Relaxed point defects in Sc6WO12 (R-3)

Each is one defect in a periodic cell, named by the atoms that it adds and removes. Nearby atoms may have rearranged, and its site needn't be the most stable one. Unless it was free, the lattice is the bulk crystal's, which may come from another functional.

Ru in place of one Sc atom (O72RuSc35W6, charge -2, atomic moments summing to 1 μB), relaxed in HSE06:
114
Lattice="0 -10.6712 -2.9095 -9.2415 -5.3356 2.9095 -9.2415 0 -8.7285" pbc="T T T"
W -9.233 -10.672 -11.62
O -10.824 -10.508 -10.615
O -12.731 -11.815 -9.259
O -8.488 -7.065 -9.27
Sc -14.686 -11.346 -8.963
Sc -10.572 -7.123 -9
Sc -10.079 -3.382 -8.934
Sc -11.383 -10.44 -8.399
O -10.055 -8.978 -8.411
Sc -8.058 -8.938 -8.433
O -10.31 -12.244 -8.198
O -16.581 -10.879 -8.181
O -7.341 -10.844 -8.198
O -11.948 -2.876 -8.19
O -17.5 -14.718 -7.705
O -13.278 -9.464 -7.69
O -15.488 -7.816 -7.685
O -6.226 -7.824 -7.704
O -12.976 -6.716 -7.689
O -8.558 -1.457 -7.683
O -10.435 -6.468 -6.973
O -14.769 -14.631 -6.899
O -14.491 -11.865 -6.867
O -7.703 -5.629 -6.86
O -9.817 -3.828 -6.863
O -12.265 -13.495 -6.837
O -8.418 -12.415 -6.357
O -11.323 -10.666 -6.396
O -13.079 -4.402 -6.374
O -6.473 -2.462 -6.357
O -17.358 -9.143 -6.349
O -8.131 -9.059 -6.349
Sc -10.506 -12.405 -6.078
Sc -7.155 -10.844 -6.082
Sc -15.158 -4.401 -6.061
Sc -16.334 -10.965 -6.042
Sc -5.985 -4.41 -6.038
Sc -11.63 -2.998 -6.026
W -13.862 -13.334 -5.816
W -9.291 -5.446 -5.796
Sc -12.995 -9.998 -5.579
Sc -3.764 -10.008 -5.586
Sc -15.989 -7.753 -5.582
Sc -6.762 -7.743 -5.596
Sc -12.513 -6.246 -5.608
Sc -8.378 -2.063 -5.594
Ru -9.96 -7.848 -5.533
O -15.004 -9.581 -5.253
O -5.725 -9.549 -5.288
O -11.986 -8.193 -5.311
O -14.627 -6.269 -5.294
O -5.406 -6.254 -5.27
O -13.236 -14.851 -4.779
O -10.865 -4.941 -4.78
O -8.22 -4.06 -4.803
O -12.976 -12.092 -4.695
O -8.431 -6.734 -4.601
O -10.2 -11.953 -3.96
O -9.822 -9.191 -3.973
O -5.252 -1.198 -3.956
O -7.626 -10.87 -3.94
O -5.581 -3.951 -3.949
O -3.825 -9.759 -3.455
O -3.506 -6.456 -3.455
O -12.715 -6.438 -3.47
O -13.083 -9.723 -3.438
O -6.468 -7.831 -3.403
Sc -5.907 -9.753 -3.151
Sc -2.464 -8.27 -3.175
Sc -11.701 -8.239 -3.17
Sc -14.7 -5.974 -3.155
Sc -10.073 -14.002 -3.148
Sc -5.466 -6.013 -3.13
W -9.252 -10.655 -2.92
W -4.625 -2.654 -2.917
Sc -6.78 -13.059 -2.676
Sc -12.576 -11.588 -2.668
Sc -11.384 -5.059 -2.663
Sc -2.157 -5.069 -2.67
Sc -7.917 -3.614 -2.71
Sc -3.292 -11.624 -2.646
Sc -8.345 -7.332 -2.581
O -11.967 -13.528 -2.38
O -5.377 -11.612 -2.369
O -1.117 -6.891 -2.405
O -9.995 -3.613 -2.363
O -10.332 -6.876 -2.349
O -7.328 -5.524 -2.337
O -8.614 -12.138 -1.871
O -10.841 -10.469 -1.876
O -3.977 -4.15 -1.877
O -3.631 -1.391 -1.864
O -8.295 -9.392 -1.836
O -6.177 -2.506 -1.837
O -9.871 -14.54 -1.062
O -12.263 -8.186 -1.055
O -3.098 -8.16 -1.106
O -5.621 -9.303 -1.047
O -5.289 -6.524 -1.049
O -0.925 -1.311 -1.044
O -1.913 -5.157 -0.566
O -6.515 -13.141 -0.545
O -8.456 -7.071 -0.5
O -11.127 -5.14 -0.528
O -8.119 -3.777 -0.535
Sc -10.551 -7.077 -0.213
Sc -7.082 -5.585 -0.213
W -4.637 -8.008 -0.007
Sc -8.388 -12.669 0.238
Sc -3.77 -4.654 0.225
Sc -7.927 -8.952 0.259
O -10.015 -8.95 0.533
O -5.727 -4.196 0.529
O -7.636 -5.505 1.849

Ru in place of one Sc atom (O72RuSc35W6, charge -3), relaxed in HSE06:
114
Lattice="0 -10.6712 -2.9095 -9.2415 -5.3356 2.9095 -9.2415 0 -8.7285" pbc="T T T"
O -10.819 -10.51 -10.618
O -12.733 -11.812 -9.263
O -8.504 -7.081 -9.258
Sc -14.683 -11.342 -8.954
Sc -10.574 -7.123 -8.959
Sc -10.072 -3.374 -8.927
W -18.463 -16.005 -8.711
Sc -11.389 -10.442 -8.396
O -10.064 -8.978 -8.398
Sc -8.06 -8.974 -8.417
O -10.301 -12.228 -8.209
O -16.589 -10.89 -8.179
O -7.327 -10.883 -8.24
O -11.945 -2.873 -8.194
O -17.503 -14.718 -7.7
O -13.307 -9.49 -7.711
O -15.49 -7.821 -7.69
O -6.248 -7.822 -7.717
O -12.987 -6.724 -7.71
O -8.537 -1.449 -7.7
O -14.762 -14.638 -6.901
O -14.506 -11.864 -6.858
O -10.528 -6.393 -6.915
O -7.718 -5.625 -6.866
O -9.786 -3.775 -6.866
O -12.287 -13.444 -6.836
O -8.411 -12.431 -6.371
O -11.354 -10.692 -6.408
O -8.072 -9.178 -6.384
O -17.359 -9.147 -6.355
O -13.074 -4.406 -6.383
O -6.465 -2.488 -6.369
Sc -10.487 -12.397 -6.095
Sc -7.111 -10.893 -6.097
Sc -15.134 -4.411 -6.066
Sc -16.353 -10.984 -6.025
Sc -6.008 -4.437 -6.034
Sc -11.615 -3.008 -6.017
W -13.865 -13.336 -5.81
W -9.299 -5.412 -5.754
Sc -13.025 -10.03 -5.583
Sc -3.746 -9.994 -5.579
Sc -15.972 -7.772 -5.583
Sc -6.806 -7.779 -5.617
Sc -12.417 -6.264 -5.622
Sc -8.377 -2.083 -5.615
O -12.062 -8.272 -5.375
Ru -10.053 -7.676 -5.416
O -15.02 -9.603 -5.251
O -5.703 -9.569 -5.282
O -14.635 -6.277 -5.307
O -5.422 -6.285 -5.271
O -13.227 -14.848 -4.776
O -10.868 -4.768 -4.777
O -8.175 -4.056 -4.783
O -12.998 -12.109 -4.669
O -8.386 -6.738 -4.615
O -10.192 -11.916 -3.982
O -5.232 -1.222 -3.986
O -7.624 -10.865 -3.936
O -9.808 -9.107 -3.923
O -5.562 -3.975 -3.938
O -12.7 -6.409 -3.494
O -3.811 -9.758 -3.447
O -13.097 -9.729 -3.425
O -6.488 -7.857 -3.398
O -3.517 -6.457 -3.438
Sc -5.9 -9.763 -3.16
Sc -2.457 -8.266 -3.166
Sc -11.712 -8.203 -3.237
Sc -14.698 -5.992 -3.194
Sc -10.062 -13.978 -3.14
Sc -5.493 -6.05 -3.145
W -9.254 -10.632 -2.928
W -4.607 -2.666 -2.932
Sc -6.774 -13.058 -2.673
Sc -12.595 -11.579 -2.655
Sc -2.152 -5.073 -2.662
Sc -11.372 -5.044 -2.665
Sc -7.903 -3.612 -2.702
Sc -3.287 -11.625 -2.644
Sc -8.374 -7.351 -2.592
O -11.954 -13.513 -2.371
O -5.371 -11.618 -2.369
O -1.12 -6.892 -2.385
O -10.343 -6.846 -2.317
O -7.341 -5.534 -2.339
O -9.989 -3.591 -2.347
O -8.613 -12.136 -1.88
O -10.832 -10.508 -1.862
O -3.958 -4.133 -1.861
O -3.626 -1.383 -1.874
O -8.298 -9.401 -1.816
O -6.173 -2.492 -1.849
O -9.867 -14.526 -1.054
O -5.628 -9.311 -1.057
O -12.257 -8.192 -1.064
O -3.095 -8.17 -1.101
O -5.303 -6.542 -1.065
O -0.922 -1.307 -1.045
O -1.902 -5.154 -0.556
O -6.513 -13.147 -0.542
O -8.456 -7.077 -0.499
O -11.112 -5.119 -0.513
O -8.11 -3.774 -0.533
Sc -10.556 -7.068 -0.212
Sc -7.082 -5.591 -0.222
W -4.639 -8.016 -0.012
Sc -8.392 -12.674 0.239
Sc -3.759 -4.648 0.233
Sc -7.931 -8.958 0.262
O -10.02 -8.946 0.532
O -5.719 -4.201 0.52
O -7.643 -5.487 1.832
